Relaxed structures from a DFT study of Sb on Al's site in YAl3N4 (Cm)

They can include metastable forms and reference structures, such as a clean host or a free molecule. Learned potentials proposed many of the starting structures, and made any amorphous part.

A periodic cell (Al26N36SbY9, charge -1, atomic moments summing to 0.6 μB), relaxed in r2SCAN:
72
Lattice="0 -9.8123 0 9.1326 0 5.0285 -8.6343 -4.9061 5.0669" pbc="T T T"
Y 0.091 -9.809 0.062
N -0.013 -8.077 1.32
N -0.002 -1.722 1.327
N 0.134 -4.91 1.406
Al 1.704 -8.168 2.018
Al 1.716 -1.622 2.023
Al 1.841 -4.907 2.121
Al -1.404 -8.145 2.481
Al -1.368 -4.91 2.481
Al -1.394 -1.663 2.488
Sb 4.45 -0.077 2.606
N -1.212 -9.809 3.422
N 4.735 -4.924 3.418
N 4.888 -7.955 3.524
N -1.274 -6.529 3.504
N -1.263 -3.289 3.499
N 4.898 -1.937 3.608
N 1.247 -8.163 3.906
N 1.245 -1.644 3.909
N -4.64 -9.81 3.971
N 7.246 -9.826 4.024
N -4.667 -6.515 3.953
N 1.29 -4.907 3.987
N -4.665 -3.294 3.963
Al 0.394 -9.809 4.438
Al -5.648 -4.905 4.391
Al 6.355 -4.912 4.446
Al -5.521 -11.456 4.467
Al -5.518 -8.164 4.465
Al 6.435 -8.144 4.537
Al 0.374 -6.541 4.482
Al 0.379 -3.272 4.481
Al 6.454 -1.698 4.572
Y 3.23 -8.208 4.936
Y -8.592 -11.391 5.043
Y -2.696 -9.801 5.017
Y 3.247 -4.908 5.045
Y 3.214 -1.618 4.969
Y -8.57 -8.229 5.056
Y -2.761 -6.48 5.133
Y -2.75 -3.319 5.114
N -6.401 -4.884 6.16
N 3.362 -6.581 6.342
N -2.546 -11.43 6.361
N 3.364 -9.809 6.358
N -2.548 -8.184 6.382
N 3.361 -3.249 6.36
N -5.832 -11.46 6.524
N 0.122 -9.812 6.481
N -5.832 -8.162 6.53
N 6.012 -8.174 6.541
N 0.131 -6.583 6.499
N -2.366 -4.891 6.501
N 6.012 -4.908 6.489
N 0.135 -3.228 6.498
N 6.018 -1.643 6.562
Al -0.841 -11.436 7.12
Al 5.044 -9.812 7.122
Al -0.838 -8.189 7.13
Al 5.04 -6.551 7.122
Al 5.043 -3.266 7.129
Al -0.697 -4.907 7.229
Al 1.876 -6.573 7.431
Al 1.871 -3.243 7.439
Al -4.014 -11.4 7.489
Al 1.897 -9.81 7.462
Al -4.017 -8.246 7.505
N 1.894 -4.91 8.326
N 2.024 -11.442 8.453
N 2.027 -8.181 8.452
N -1.351 -11.412 8.997
N -1.327 -8.235 9.012

A periodic cell (Al26N36SbY9, charge +1, atomic moments summing to 0.7 μB), relaxed in r2SCAN:
72
Lattice="0 -9.8123 0 9.1326 0 5.0285 -8.6343 -4.9061 5.0669" pbc="T T T"
N 0.092 -8.154 1.317
N 0.093 -1.663 1.317
N 0.151 -4.909 1.357
Al 1.768 -8.123 2.067
Al 1.846 -4.907 2.094
Al 1.769 -1.689 2.067
Al -1.346 -4.911 2.439
Al -1.351 -8.172 2.458
Al -1.35 -1.651 2.457
Sb 4.437 -9.816 2.605
N -1.198 -9.818 3.415
N -1.218 -6.536 3.442
N 4.732 -4.911 3.415
N -1.218 -3.287 3.442
N 4.812 -7.972 3.528
N 4.812 -1.851 3.528
N 1.274 -8.164 3.933
N 1.275 -1.647 3.934
N -4.629 -9.812 3.959
N 7.184 -9.812 3.973
N -4.631 -6.534 3.956
N 1.297 -4.905 3.962
N -4.631 -3.277 3.955
Al 0.402 -9.812 4.45
Al -5.551 -4.906 4.38
Al -5.516 -11.449 4.455
Al -5.516 -8.175 4.455
Al 6.401 -8.126 4.542
Al 0.393 -6.529 4.466
Al 6.34 -4.906 4.451
Al 0.393 -3.282 4.466
Al 6.401 -1.687 4.542
Y -2.687 -9.816 5.015
Y 3.2 -8.167 5.039
Y -2.706 -6.54 5.036
Y 3.239 -4.908 5.029
Y -2.706 -3.282 5.036
Y 3.201 -1.649 5.038
Y -8.612 -4.908 5.064
N -2.566 -11.454 6.367
N 3.373 -9.815 6.369
N -2.566 -8.179 6.367
N 3.345 -6.541 6.388
N -6.002 -4.907 6.38
N 3.346 -3.276 6.387
N -5.821 -11.453 6.519
N 0.11 -9.813 6.485
N -5.821 -8.174 6.519
N 6.031 -8.169 6.52
N 0.069 -6.536 6.501
N -2.611 -4.91 6.462
N 6.018 -4.908 6.482
N 0.07 -3.277 6.5
N 6.03 -1.645 6.519
Al -0.86 -11.439 7.125
Al 5.066 -9.814 7.121
Al -0.86 -8.187 7.125
Al 5.057 -6.54 7.116
Al 5.057 -3.274 7.114
Al -0.847 -4.907 7.182
Al -4.043 -11.381 7.469
Al 1.883 -9.817 7.472
Al -4.043 -8.253 7.469
Al 1.848 -6.549 7.47
Al 1.848 -3.272 7.468
N 2.014 -11.453 8.448
N 2.013 -8.181 8.448
N 1.956 -4.91 8.428
N -1.383 -11.423 9.001
N -1.381 -8.201 9.001
Y 0.537 -11.424 10.068
Y 0.537 -8.206 10.069

A periodic cell (Al26N36SbY9, charge +2), relaxed in r2SCAN:
72
Lattice="0 -9.8123 0 9.1326 0 5.0285 -8.6343 -4.9061 5.0669" pbc="T T T"
Y 0.057 -9.816 0.088
N 0.158 -8.154 1.375
N 0.15 -4.908 1.352
N 0.158 -1.662 1.375
Al 1.869 -8.157 2.088
Al 1.865 -4.906 2.068
Al 1.869 -1.654 2.089
Al -1.346 -4.91 2.441
Al -1.343 -8.183 2.457
Al -1.343 -1.639 2.456
N -1.217 -9.818 3.432
N 4.727 -8.188 3.424
N -1.238 -6.544 3.44
N 4.725 -4.908 3.415
N -1.236 -3.278 3.442
N 4.728 -1.631 3.425
N -4.685 -6.535 3.94
N 1.272 -4.905 3.939
N -4.683 -3.273 3.942
N -4.616 -9.811 3.975
N 7.209 -9.809 4.045
N 1.289 -8.177 3.952
N 1.29 -1.632 3.953
Al 0.406 -6.55 4.373
Al 0.408 -3.26 4.374
Al -5.522 -11.427 4.495
Al 0.398 -9.811 4.453
Al -5.522 -8.196 4.495
Al 6.293 -8.118 4.507
Al -5.541 -4.904 4.478
Al 6.318 -4.904 4.465
Al 6.294 -1.692 4.507
Y -2.762 -13.066 5.004
Y 3.217 -8.186 5.035
Y -2.764 -6.56 5.002
Y 3.213 -4.908 5.012
Y 3.219 -1.632 5.036
Y -8.624 -11.444 5.07
Y -2.692 -9.814 5.058
Y -8.623 -8.183 5.07
N -2.553 -11.476 6.388
N 3.362 -9.815 6.39
N -2.553 -8.15 6.386
N 3.378 -6.54 6.362
N -2.586 -4.906 6.39
N 3.378 -3.279 6.363
N -5.802 -11.446 6.526
N 0.108 -9.813 6.511
N -5.802 -8.178 6.525
N 6.03 -8.175 6.497
N 0.171 -6.607 6.505
N -5.82 -4.905 6.509
N 6.034 -4.907 6.492
N 0.171 -3.205 6.51
N 6.031 -1.638 6.498
Al 5.062 -9.813 7.134
Al 5.07 -6.533 7.106
Al 5.07 -3.28 7.107
Al -0.877 -11.387 7.157
Al -0.876 -8.236 7.154
Sb -0.78 -4.907 7.179
Al -4.039 -11.45 7.506
Al 1.887 -9.817 7.499
Al -4.039 -8.18 7.505
Al 1.99 -6.574 7.544
Al -4.094 -4.91 7.532
Al 1.987 -3.246 7.543
N 2.009 -11.437 8.492
N 2.009 -8.196 8.492
N 1.95 -4.91 8.468
N -1.426 -11.444 9.009
N -1.425 -8.176 9.007

A periodic cell (Al26N36SbY9), relaxed in r2SCAN:
72
Lattice="0 -9.8123 0 9.1326 0 5.0285 -8.6343 -4.9061 5.0669" pbc="T T T"
N 0.15 -8.199 1.295
N 0.161 -4.899 1.319
N 0.148 -1.597 1.294
Al 1.869 -8.196 2.034
Al 1.868 -1.601 2.032
Al 1.869 -4.898 2.055
Al -1.33 -8.169 2.429
Al -1.325 -4.898 2.421
Al -1.332 -1.624 2.43
N -1.219 -9.802 3.422
N -1.197 -6.527 3.41
N 4.727 -4.9 3.405
N -1.198 -3.266 3.408
N 4.667 -8.132 3.457
N 4.667 -1.67 3.455
N 1.293 -8.197 3.868
N 1.312 -4.897 3.918
N 1.294 -1.598 3.866
N -4.629 -9.805 3.976
N -4.611 -6.53 3.993
N -4.611 -3.268 3.993
Al 0.402 -9.805 4.41
N 6.877 -9.806 4.359
Al 0.436 -6.567 4.373
Al 6.334 -4.899 4.444
Al 0.435 -3.228 4.37
Al -5.503 -11.439 4.49
Al -5.504 -8.171 4.49
Al -5.498 -4.9 4.514
Al 6.223 -8.115 4.591
Al 6.224 -1.684 4.59
Y 3.151 -11.446 5.049
Y -2.703 -9.812 5.04
Y 3.151 -8.166 5.048
Y -2.673 -6.531 5.04
Y 3.235 -4.9 5.024
Y -2.674 -3.267 5.038
N 0.235 -12.871 6.341
N 0.233 -6.741 6.345
N -2.558 -11.459 6.388
N 3.369 -9.806 6.379
N -2.558 -8.159 6.385
N 3.404 -6.524 6.375
N 3.403 -3.276 6.376
N -5.813 -11.443 6.501
N 0.123 -9.806 6.502
N -5.812 -8.168 6.5
N -5.758 -4.899 6.521
N -2.534 -4.9 6.468
N 6.043 -4.898 6.495
N 6.006 -8.12 6.594
N 6.005 -1.676 6.591
Al -0.841 -11.398 7.11
Al 5.07 -9.804 7.134
Al -0.843 -8.216 7.11
Al 5.077 -6.516 7.155
Al 5.076 -3.28 7.155
Sb -0.689 -4.901 7.308
Al -4.051 -11.441 7.5
Al 1.898 -9.806 7.498
Al -4.051 -8.171 7.499
Al 1.958 -6.553 7.497
Al 1.955 -3.246 7.495
Al -4.036 -14.712 7.597
N 2.028 -11.439 8.479
N 2.027 -8.173 8.479
N 2.065 -4.899 8.48
N -1.427 -11.456 9.003
N -1.426 -8.154 9.001
Y 0.405 -4.896 10.006
Y 0.514 -11.447 10.075
Y 0.514 -8.164 10.076

A periodic cell (Al26N36SbY9, charge -2), relaxed in r2SCAN:
72
Lattice="0 -9.8123 0 9.1326 0 5.0285 -8.6343 -4.9061 5.0669" pbc="T T T"
N 0.051 -8.185 1.265
N 0.168 -4.905 1.323
N 0.053 -1.629 1.265
N 2.524 -9.812 1.58
Al 1.735 -8.194 2.053
Al 1.867 -4.907 2.065
Al 1.735 -1.619 2.053
Al -1.382 -8.178 2.421
Al -1.322 -4.905 2.427
Al -1.382 -1.632 2.42
Al 4.293 -9.812 2.479
N -1.258 -9.812 3.439
N -1.195 -6.53 3.394
N 4.707 -4.908 3.408
N -1.195 -3.277 3.392
N 4.629 -8.169 3.471
N 4.631 -1.644 3.468
N 1.24 -8.201 3.876
N 1.31 -4.905 3.935
N 1.242 -1.61 3.878
N -4.514 -12.961 3.954
N -4.627 -9.812 3.977
N -4.517 -6.667 3.954
N 6.969 -9.811 4.241
Al 0.368 -9.812 4.412
Al 0.422 -6.578 4.388
Al 6.321 -4.907 4.445
Al 0.422 -3.235 4.388
Al -5.466 -11.446 4.495
Al -5.47 -8.181 4.495
Al 6.23 -8.174 4.54
Al 6.232 -1.638 4.537
Al -5.216 -4.908 4.731
Y 3.242 -4.909 5.042
Y 3.107 -11.469 5.066
Y -2.727 -9.819 5.073
Y 3.105 -8.162 5.067
Y -2.604 -6.494 5.129
Y -2.6 -3.326 5.129
N -3.689 -4.909 5.91
N 0.371 -12.783 6.342
N 0.375 -6.854 6.338
N -2.547 -11.461 6.439
N 3.358 -9.816 6.379
N -2.547 -8.175 6.437
N 3.446 -6.532 6.372
N 3.45 -3.284 6.372
N -5.836 -11.459 6.524
N 0.131 -9.815 6.525
N -5.835 -8.168 6.524
N 6.001 -8.162 6.542
N 6.065 -4.906 6.486
N 6.004 -1.649 6.539
Al -0.814 -11.406 7.122
Al 5.063 -9.812 7.13
Al -0.813 -8.225 7.12
Sb -0.571 -4.913 7.108
Al 5.113 -6.557 7.165
Al 5.117 -3.256 7.166
Al -4.068 -11.478 7.513
Al 1.91 -9.815 7.521
Al -4.066 -8.151 7.512
Al 2.05 -6.529 7.565
Al 2.056 -3.286 7.568
N 2.052 -11.443 8.508
N 2.049 -8.186 8.507
N 2.314 -4.905 8.59
N -1.436 -11.46 9.005
N -1.437 -8.165 9.004
Y 0.519 -4.906 9.945
Y 0.501 -11.438 10.066
Y 0.499 -8.185 10.064

A periodic cell (Al26N36SbY9, charge -4), relaxed in r2SCAN:
72
Lattice="0 -9.8123 0 9.1326 0 5.0285 -8.6343 -4.9061 5.0669" pbc="T T T"
N 0.068 -8.183 1.179
N 0.133 -4.767 1.194
N 0.019 -1.568 1.18
N 2.582 -9.78 1.539
Al 1.736 -8.182 1.991
Al 1.821 -4.81 1.972
Al 1.708 -1.563 1.984
Al -1.302 -8.168 2.407
Al -1.254 -4.792 2.435
Al -1.385 -1.583 2.39
Al 4.303 -9.875 2.527
Al 4.523 -6.611 2.506
Al 4.417 -3.345 2.504
N -1.262 -9.77 3.437
N -1.188 -6.47 3.357
N -1.213 -3.166 3.436
N 4.545 -8.226 3.503
N 4.549 -4.994 3.515
N 4.529 -1.724 3.512
N 1.246 -4.724 3.744
N 1.233 -11.315 3.812
N 1.168 -8.151 3.78
N -4.618 -6.619 3.913
N -4.647 -9.81 3.975
N 7.132 -6.579 4.01
N -4.385 -12.955 4.102
N 6.946 -3.372 4.053
N 6.869 -9.863 4.263
Al 0.5 -6.424 4.295
Al 0.353 -9.736 4.357
Al 0.434 -3.118 4.375
Al -5.471 -11.465 4.51
Al -5.478 -8.186 4.522
Al 6.175 -8.223 4.565
Al 6.164 -4.986 4.594
Al 6.124 -1.668 4.588
Al -5.175 -4.863 4.773
Y -2.756 -10.099 5.019
Y 3.028 -11.448 5.123
Y 2.982 -8.038 5.117
Y -2.676 -6.751 5.068
Y 3.016 -4.901 5.155
Y -2.355 -3.549 5.345
N 1.369 -6.421 5.983
N -3.575 -5.112 5.988
N 0.465 -12.657 6.316
N 3.83 -6.495 6.302
N 3.333 -9.749 6.368
N -2.832 -8.464 6.386
N 3.496 -3.247 6.437
N -2.544 -11.606 6.534
N -5.866 -11.42 6.498
N -5.88 -8.115 6.487
N 5.972 -11.438 6.604
N 0.044 -9.736 6.629
N 6.096 -8.193 6.603
N 6.152 -4.851 6.597
Sb -0.413 -5.857 6.973
Al 5.05 -9.772 7.13
Al -0.789 -11.449 7.165
Al 5.339 -6.527 7.193
Al -1.223 -8.397 7.276
Al 5.147 -3.253 7.264
Al 1.898 -9.745 7.541
Al 1.998 -3.215 7.517
Al 2.493 -6.438 7.6
N 2.054 -11.396 8.518
N 2.109 -8.123 8.488
N 2.318 -4.8 8.579
Y 0.404 -4.873 9.783
Y 0.399 -8.074 9.875
Y 0.469 -11.385 10.052

A periodic cell (Al26N36SbY9, charge -3, atomic moments summing to 0.7 μB), relaxed in r2SCAN:
72
Lattice="0 -9.8123 0 9.1326 0 5.0285 -8.6343 -4.9061 5.0669" pbc="T T T"
N 0.072 -8.167 1.206
N 0.142 -4.788 1.207
N 0.029 -1.588 1.228
N 2.554 -9.785 1.535
Al 1.741 -8.169 2.01
Al 1.834 -4.818 1.98
Al 1.715 -1.582 2.022
Al -1.307 -8.171 2.417
Al -1.257 -4.801 2.435
Al -1.391 -1.588 2.41
Al 4.286 -9.859 2.504
Al 4.52 -6.603 2.504
Al 4.446 -3.324 2.505
N -1.257 -9.774 3.446
N -1.197 -6.476 3.367
N -1.216 -3.178 3.435
N 4.562 -8.233 3.5
N 4.559 -4.976 3.51
N 4.578 -1.688 3.492
N 1.243 -4.733 3.75
N 1.171 -8.15 3.801
N 1.248 -11.333 3.863
N -4.632 -6.621 3.898
N -4.642 -9.806 3.978
N 7.132 -6.575 3.995
N -4.416 -12.961 4.068
N 6.977 -3.371 4.065
N 6.981 -9.858 4.178
Al 0.496 -6.423 4.279
Al 0.357 -9.744 4.388
Al 0.425 -3.139 4.39
Al -5.474 -11.461 4.505
Al -5.487 -8.19 4.524
Al 6.206 -8.221 4.531
Al 6.171 -4.984 4.589
Al 6.166 -1.662 4.565
Al -5.196 -4.863 4.759
Y -2.754 -10.046 5.037
Y 3.088 -11.441 5.107
Y 2.991 -8.041 5.112
Y -2.706 -6.715 5.053
Y 3.012 -4.911 5.146
Y -2.42 -3.515 5.301
N 1.299 -6.407 6.012
N -3.606 -5.089 5.964
N 3.807 -6.501 6.301
N 0.383 -12.747 6.364
N 3.336 -9.745 6.368
N -2.774 -8.404 6.404
N 3.476 -3.251 6.421
N -2.567 -11.582 6.517
N -5.862 -11.425 6.504
N -5.862 -8.117 6.499
N 5.979 -11.423 6.568
N 0.044 -9.743 6.61
N 6.102 -8.209 6.567
N 6.147 -4.857 6.585
Sb -0.48 -5.835 6.958
Al 5.047 -9.77 7.134
Al -0.823 -11.458 7.172
Al 5.334 -6.536 7.169
Al 5.138 -3.254 7.234
Al -1.183 -8.399 7.309
Al 1.898 -9.754 7.535
Al 1.985 -3.222 7.515
Al 2.491 -6.463 7.607
N 2.046 -11.403 8.51
N 2.094 -8.134 8.493
N 2.289 -4.818 8.555
Y 0.415 -8.082 9.918
Y 0.488 -4.879 9.876
Y 0.464 -11.393 10.05

A periodic cell (Al26N36SbY9, charge -1, atomic moments summing to 0.7 μB), relaxed in r2SCAN:
72
Lattice="0 -9.8123 0 9.1326 0 5.0285 -8.6343 -4.9061 5.0669" pbc="T T T"
N 0.06 -8.164 1.297
N 0.171 -4.906 1.336
N 0.061 -1.648 1.295
N 2.5 -9.81 1.571
Al 1.738 -8.173 2.082
Al 1.869 -4.906 2.074
Al 1.739 -1.637 2.079
Al -1.378 -8.178 2.436
Al -1.316 -4.906 2.44
Al -1.377 -1.635 2.435
Al 4.286 -9.813 2.451
N -1.249 -9.812 3.445
N 4.671 -8.195 3.449
N -1.199 -6.533 3.415
N 4.717 -4.908 3.405
N -1.2 -3.277 3.413
N 4.67 -1.619 3.45
N -4.58 -12.975 3.918
N 1.245 -8.187 3.92
N -4.584 -6.652 3.917
N 1.294 -4.904 3.944
N 1.246 -1.62 3.918
N -4.606 -9.813 3.989
N 7.086 -9.813 4.167
Al 0.374 -9.811 4.433
Al 0.416 -6.563 4.412
Al 6.323 -4.907 4.449
Al 0.417 -3.246 4.41
Al -5.479 -11.433 4.496
Al -5.481 -8.195 4.496
Al 6.269 -8.171 4.515
Al 6.268 -1.642 4.516
Al -5.255 -4.907 4.702
Y 3.149 -11.456 5.049
Y 3.153 -8.18 5.047
Y 3.235 -4.91 5.025
Y -2.703 -9.816 5.094
Y -2.681 -6.521 5.074
Y -2.675 -3.3 5.076
N -3.713 -4.91 5.878
N 3.445 -6.543 6.345
N 3.449 -3.28 6.347
N 0.363 -12.866 6.425
N -2.534 -11.478 6.437
N 3.363 -9.817 6.389
N -2.535 -8.154 6.435
N 0.36 -6.76 6.431
N -5.828 -11.46 6.534
N 0.125 -9.813 6.522
N -5.827 -8.164 6.534
N 6.014 -8.177 6.517
N 6.068 -4.908 6.488
N 6.017 -1.636 6.516
Sb -0.68 -4.908 7.041
Al -0.816 -11.412 7.139
Al 5.066 -9.813 7.14
Al -0.818 -8.216 7.14
Al 5.11 -6.558 7.134
Al 5.113 -3.257 7.134
Al -4.052 -11.481 7.515
Al 1.905 -9.816 7.516
Al -4.051 -8.148 7.515
Al 2.079 -6.555 7.566
Al 2.081 -3.264 7.565
N 2.046 -11.433 8.509
N 2.044 -8.2 8.509
N 2.214 -4.909 8.531
N -1.43 -11.457 9.007
N -1.433 -8.167 9.007
Y 0.57 -4.905 10.031
Y 0.505 -11.433 10.074
Y 0.502 -8.191 10.073

A periodic cell (Al26N36SbY9, charge +1, atomic moments summing to 0.7 μB), relaxed in r2SCAN:
72
Lattice="0 -9.8123 0 9.1326 0 5.0285 -8.6343 -4.9061 5.0669" pbc="T T T"
N 0.15 -8.183 1.333
N 0.153 -4.907 1.333
N 0.152 -1.636 1.335
Al 1.863 -8.181 2.063
Al 1.862 -4.91 2.065
Al 1.866 -1.635 2.063
Al -1.34 -8.181 2.442
Al -1.336 -4.908 2.431
Al -1.341 -1.634 2.439
N -1.221 -9.815 3.426
N 4.692 -8.165 3.439
N -1.221 -6.541 3.424
N 4.717 -4.909 3.415
N -1.222 -3.273 3.422
N 4.694 -1.652 3.44
N 1.288 -8.193 3.909
N 1.285 -4.907 3.933
N 1.289 -1.622 3.91
N -4.628 -9.814 3.974
N -4.645 -6.542 3.968
N -4.645 -3.275 3.966
N 7.04 -9.811 4.216
Al 0.398 -9.814 4.432
Al 0.415 -6.567 4.379
Al 0.414 -3.249 4.377
Al -5.518 -11.44 4.491
Al -5.519 -8.189 4.491
Al 6.253 -8.117 4.546
Al -5.514 -4.909 4.491
Al 6.318 -4.908 4.456
Al 6.257 -1.695 4.545
Y 3.18 -11.446 5.042
Y 3.18 -8.184 5.041
Y -2.716 -6.546 5.027
Y 3.216 -4.912 5.026
Y -2.719 -3.272 5.024
Y -2.705 -9.813 5.051
Y -8.631 -4.914 5.067
N 0.194 -12.932 6.412
N -2.565 -11.468 6.388
N 3.357 -9.816 6.384
N -2.566 -8.162 6.388
N 0.2 -6.7 6.411
N 3.388 -6.54 6.367
N -2.562 -4.909 6.437
N 3.386 -3.279 6.367
N -5.814 -11.452 6.512
N 0.106 -9.813 6.505
N -5.814 -8.18 6.513
N 6.013 -8.156 6.54
N -5.794 -4.908 6.512
N 6.036 -4.908 6.495
N 6.012 -1.659 6.538
Al -0.868 -11.396 7.13
Al 5.055 -9.813 7.135
Al -0.867 -8.23 7.13
Al 5.07 -6.532 7.13
Al 5.068 -3.284 7.128
Sb -0.735 -4.911 7.256
Al -4.053 -11.448 7.502
Al 1.885 -9.816 7.496
Al -4.052 -8.181 7.503
Al 1.963 -6.573 7.511
Al 1.961 -3.247 7.51
Al -4.074 -4.909 7.559
N 2.013 -11.444 8.485
N 2.013 -8.189 8.484
N 2.015 -4.909 8.466
N -1.433 -11.454 9.003
N -1.432 -8.172 9.004
Y 0.505 -11.452 10.087
Y 0.505 -8.173 10.083

A periodic cell (Al26N36SbY9, charge -3, atomic moments summing to 0.5 μB), relaxed in r2SCAN:
72
Lattice="0 -9.8123 0 9.1326 0 5.0285 -8.6343 -4.9061 5.0669" pbc="T T T"
Y -0.044 -9.835 0.081
N 0.122 -8.121 1.32
N 0.094 -4.932 1.269
N 0.113 -1.747 1.304
Al 1.856 -8.097 2.046
Al 1.801 -4.926 2.03
Al 1.85 -1.727 2.02
Al -1.467 -8.132 2.292
Al -1.483 -1.736 2.276
Al -1.375 -4.934 2.419
N -1.888 -9.841 2.827
N 4.635 -8.218 3.421
N -1.273 -6.574 3.41
N -1.289 -3.286 3.393
N 4.632 -1.649 3.414
N 4.636 -4.931 3.473
N 1.557 -7.761 3.811
N 1.471 -1.956 3.803
N 1.144 -4.884 3.888
N 7.146 -9.841 4.011
N 7.076 -6.599 4.028
N -4.597 -6.539 3.995
N -4.595 -3.325 3.991
N 7.06 -3.264 4.034
N -4.525 -9.837 4.127
Al 0.375 -6.532 4.363
Al 0.345 -3.275 4.374
Al -5.431 -11.456 4.529
Al -5.432 -8.22 4.541
Al 6.216 -8.196 4.486
Al -5.523 -4.931 4.513
Al 6.232 -4.936 4.523
Al 6.215 -1.666 4.484
Sb 0.581 -10.035 5.042
Y -2.446 -9.847 4.982
Y 3.044 -4.967 4.981
Y -2.684 -13.087 5.094
Y -2.69 -6.586 5.088
Y 3.235 -11.435 5.174
Y 3.203 -8.277 5.154
N -2.606 -11.437 6.44
N -2.586 -8.241 6.424
N 5.924 -8.044 6.393
N 3.296 -6.529 6.399
N -2.597 -4.933 6.425
N 3.287 -3.384 6.387
N 5.904 -1.828 6.385
N -5.801 -11.43 6.475
N -5.804 -8.225 6.499
N -5.862 -4.924 6.499
N 5.987 -4.939 6.526
N 3.593 -9.848 6.603
N 0.052 -6.577 6.626
N 0.047 -3.309 6.642
Al 5.001 -6.53 7.119
Al 4.996 -3.354 7.118
Al -0.907 -4.939 7.218
Al -0.945 -11.459 7.279
Al 5.336 -9.839 7.25
Al -0.952 -8.2 7.3
N 0.069 -9.811 7.43
Al -4.105 -11.458 7.526
Al -4.088 -8.221 7.523
Al 1.868 -6.564 7.549
Al -4.117 -4.931 7.51
Al 1.858 -3.323 7.541
Al 2.032 -9.849 7.644
N 2.127 -11.54 8.542
N 2.133 -8.156 8.553
N 1.972 -4.941 8.558
Y 0.471 -11.449 9.967
Y 0.463 -8.238 9.956

A periodic cell (Al53N72SbY18, charge +2), relaxed in r2SCAN:
144
Lattice="-6.4205 -3.2708 -10.0826 -5.9223 -11.4476 0.0128 -11.8446 6.5415 0.0256" pbc="T T T"
Y -12.326 -11.459 -10.065
Y -12.336 -8.186 -10.058
Y -18.247 -3.263 -10.056
Y -18.251 3.273 -10.044
N -12.182 -13.091 -8.679
N -12.187 -9.827 -8.716
N -18.105 -8.179 -8.731
N -12.197 -6.545 -8.729
N -18.107 -4.902 -8.722
N -12.207 -3.268 -8.739
N -18.121 -1.617 -8.711
N -12.195 -0.004 -8.743
N -18.113 1.641 -8.674
N -15.44 -9.821 -8.603
N -21.365 -8.177 -8.595
N -9.522 -8.176 -8.606
N -15.444 -6.544 -8.619
N -21.358 -4.905 -8.592
N -9.525 -4.905 -8.604
N -15.454 -3.264 -8.616
N -9.523 -1.638 -8.607
N -15.446 0.002 -8.615
Al -10.482 -9.812 -7.982
Al -16.403 -8.178 -7.989
Al -10.504 -6.551 -7.983
Al -22.281 -6.528 -8.02
Al -16.403 -4.907 -7.983
Al -10.518 -3.266 -7.996
Al -16.411 -1.636 -7.979
Al -10.503 0.007 -7.996
Al -16.366 1.622 -8.039
Al -7.795 -4.968 -7.666
Al -7.794 -1.574 -7.67
Al -13.68 -9.807 -7.621
Al -19.576 -8.177 -7.618
Al -13.687 -6.544 -7.627
Al -19.58 -4.901 -7.613
Al -13.69 -3.269 -7.627
Al -19.6 -1.645 -7.603
Al -13.671 -0.004 -7.633
N -7.692 -3.271 -6.658
N -13.542 1.636 -6.658
N -13.546 -11.447 -6.615
N -13.553 -8.179 -6.64
N -19.459 -6.543 -6.642
N -7.631 -6.544 -6.623
N -13.573 -4.908 -6.648
N -19.474 -3.275 -6.617
N -13.574 -1.63 -6.643
N -11.043 -9.803 -6.11
N -16.968 -8.179 -6.122
N -11.065 -6.537 -6.124
N -16.971 -4.907 -6.116
N -11.095 -3.271 -6.139
N -16.974 -1.642 -6.105
N -5.067 -1.573 -6.122
N -11.064 -0.005 -6.134
N -16.918 1.573 -6.101
Al -11.961 -11.37 -5.568
Al -11.948 -8.167 -5.605
Al -6.042 -6.618 -5.579
Al -17.841 -6.543 -5.616
Al -11.97 -4.914 -5.619
Al -17.86 -3.285 -5.593
Sb -6.002 -3.269 -5.56
Al -11.966 -1.627 -5.62
Al -11.927 1.639 -5.63
Y -9.112 -9.801 -5.019
Y -15.047 -8.171 -5.027
Y -20.865 -6.513 -4.976
Y -9.153 -6.544 -5.026
Y -15.052 -4.911 -5.021
Y -9.23 -3.273 -5.014
Y -15.046 -1.652 -5.011
Y -9.152 0.006 -5.038
Y -14.949 1.605 -4.992
N -8.972 -11.43 -3.661
N -8.976 -8.168 -3.673
N -14.912 -6.544 -3.673
N -8.981 -4.901 -3.688
N -14.903 -3.28 -3.665
N -8.984 -1.639 -3.696
N -14.895 -0.02 -3.654
N -8.99 1.635 -3.694
N -14.902 3.269 -3.681
N -12.237 -8.176 -3.567
N -18.177 -6.539 -3.567
N -6.309 -6.542 -3.571
N -12.233 -4.91 -3.574
N -12.23 -1.642 -3.574
N -6.315 0.003 -3.575
N -12.253 1.632 -3.583
N -18.154 -3.267 -3.55
N -6.307 -3.271 -3.498
Al -7.275 -8.191 -2.933
Al -13.204 -6.541 -2.943
Al -7.316 -4.973 -2.906
Al -19.104 -4.892 -2.905
Al -13.195 -3.278 -2.938
Al -7.321 -1.568 -2.912
Al -13.184 -0.017 -2.923
Al -7.291 1.655 -2.949
Al -13.178 3.269 -2.93
Al -10.469 -8.176 -2.575
Al -16.397 -6.541 -2.573
Al -10.476 -4.913 -2.572
Al -16.387 -3.272 -2.563
Al -10.475 -1.633 -2.576
Al -4.537 0.008 -2.578
Al -10.475 1.636 -2.588
Al -4.437 -3.273 -2.504
Al -16.375 -0.008 -2.55
N -10.342 -9.81 -1.587
N -10.338 -6.543 -1.592
N -16.281 -4.909 -1.577
N -4.41 -4.916 -1.586
N -10.339 -3.272 -1.605
N -16.265 -1.639 -1.571
N -4.413 -1.626 -1.588
N -10.35 0.002 -1.606
N -10.365 3.27 -1.6
N -7.834 -8.18 -1.066
N -13.775 -6.543 -1.077
N -7.843 -4.913 -1.069
N -13.764 -3.274 -1.069
N -7.853 -1.628 -1.078
N -13.755 -0.002 -1.058
N -1.909 0.003 -1.074
N -7.858 1.639 -1.091
N -13.782 3.273 -1.069
Al -8.73 -9.81 -0.568
Al -8.735 -6.553 -0.551
Al -14.65 -4.907 -0.582
Al -8.737 -3.273 -0.563
Al -14.641 -1.636 -0.561
Al -2.802 -1.621 -0.564
Al -8.744 0.011 -0.563
Al -8.739 3.272 -0.587
Al -14.642 1.622 -0.527
Y -11.847 -6.542 0.008
Y -11.833 -3.267 0.014
Y -5.928 -1.64 0.014
Y -5.934 1.636 -0.005
Y -11.845 3.281 0.02
